Relaxed crystal structures

MgBeSe2 (I-42d), relaxed in r2SCAN+rVV10:
{"group": "I-42d", "cell": {"a": 5.632, "c": 10.661}, "sites": [["Mg", "4a", 0, 0, 0], ["Be", "4b", 0, 0, 0.5], ["Se", "8d", 0.2963, 0.25, 0.125]]}

Mg4Se3S (P-43m), relaxed in r2SCAN+rVV10:
{"group": "P-43m", "cell": {"a": 5.857}, "sites": [["Mg", "4e", 0.2435, 0.2435, 0.2435], ["S", "1a", 0, 0, 0], ["Se", "3c", 0, 0.5, 0.5]]}

Mg3Se2S (Cmc21), relaxed in r2SCAN+rVV10:
{"group": "Cmc2_1", "cell": {"a": 12.443, "b": 7.176, "c": 6.667}, "sites": [["Mg", "4a", 0, 0.3445, 0.37], ["Mg", "8b", 0.3388, 0.328, 0.3876], ["S", "4a", 0, 0.3369, 0.0017], ["Se", "8b", 0.3352, 0.3311, 0.002]]}

Mg3Se2S (Cc), relaxed in r2SCAN+rVV10:
{"group": "Cc", "cell": {"a": 7.143, "b": 12.379, "c": 7.138, "beta": 109.4}, "sites": [["Mg", "4a", 0.1175, 0.0774, 0.3675], ["Mg", "4a", 0.1351, 0.4162, 0.3813], ["Mg", "4a", 0.1207, 0.7564, 0.3808], ["S", "4a", -0.0007, 0.0814, 0.0017], ["Se", "4a", -0.0014, 0.4162, 0.0012], ["Se", "4a", -0.0001, 0.7525, 0.0011]]}

Mg4Se3S (I-42m), relaxed in r2SCAN+rVV10:
{"group": "I-42m", "cell": {"a": 5.859, "c": 11.702}, "sites": [["Mg", "8i", 0.242, 0.242, 0.1218], ["S", "2a", 0, 0, 0], ["Se", "2b", 0, 0, 0.5], ["Se", "4d", 0, 0.5, 0.25]]}

Li2MgSe2 (P42/nmc), relaxed in r2SCAN+rVV10:
{"group": "P4_2/nmc", "origin": 1, "cell": {"a": 4.159, "c": 12.157}, "sites": [["Mg", "2a", 0, 0, 0], ["Li", "4c", 0, 0, 0.2629], ["Se", "4d", 0, 0.5, 0.1275]]}

Mg3Se2S (I-4m2), relaxed in r2SCAN+rVV10:
{"group": "I-4m2", "cell": {"a": 4.129, "c": 17.464}, "sites": [["Mg", "4f", 0, 0.5, 0.0774], ["Mg", "2d", 0, 0.5, 0.75], ["S", "2a", 0, 0, 0], ["Se", "4e", 0, 0, 0.3364]]}

Mg3Se2S (C2), relaxed in r2SCAN+rVV10:
{"group": "C2", "cell": {"a": 13.036, "b": 5.829, "c": 8.258, "beta": 108.44}, "sites": [["Mg", "2a", 0, 0, 0], ["Mg", "4c", 0.3339, 0.0055, 0.1748], ["Mg", "4c", 0.173, 0.4927, 0.3444], ["Mg", "2b", 0, 0.9745, 0.5], ["Se", "4c", 0.1681, 0.7443, 0.087], ["Se", "4c", 0.0016, 0.2458, 0.2567], ["S", "4c", 0.3335, 0.2439, 0.4196]]}

Mg3Se2S (Immm), relaxed in r2SCAN+rVV10:
{"group": "Immm", "cell": {"a": 3.792, "b": 5.373, "c": 11.395}, "sites": [["Mg", "2a", 0, 0, 0], ["Mg", "4i", 0, 0, 0.3417], ["Se", "4j", 0.5, 0, 0.1673], ["S", "2d", 0.5, 0, 0.5]]}
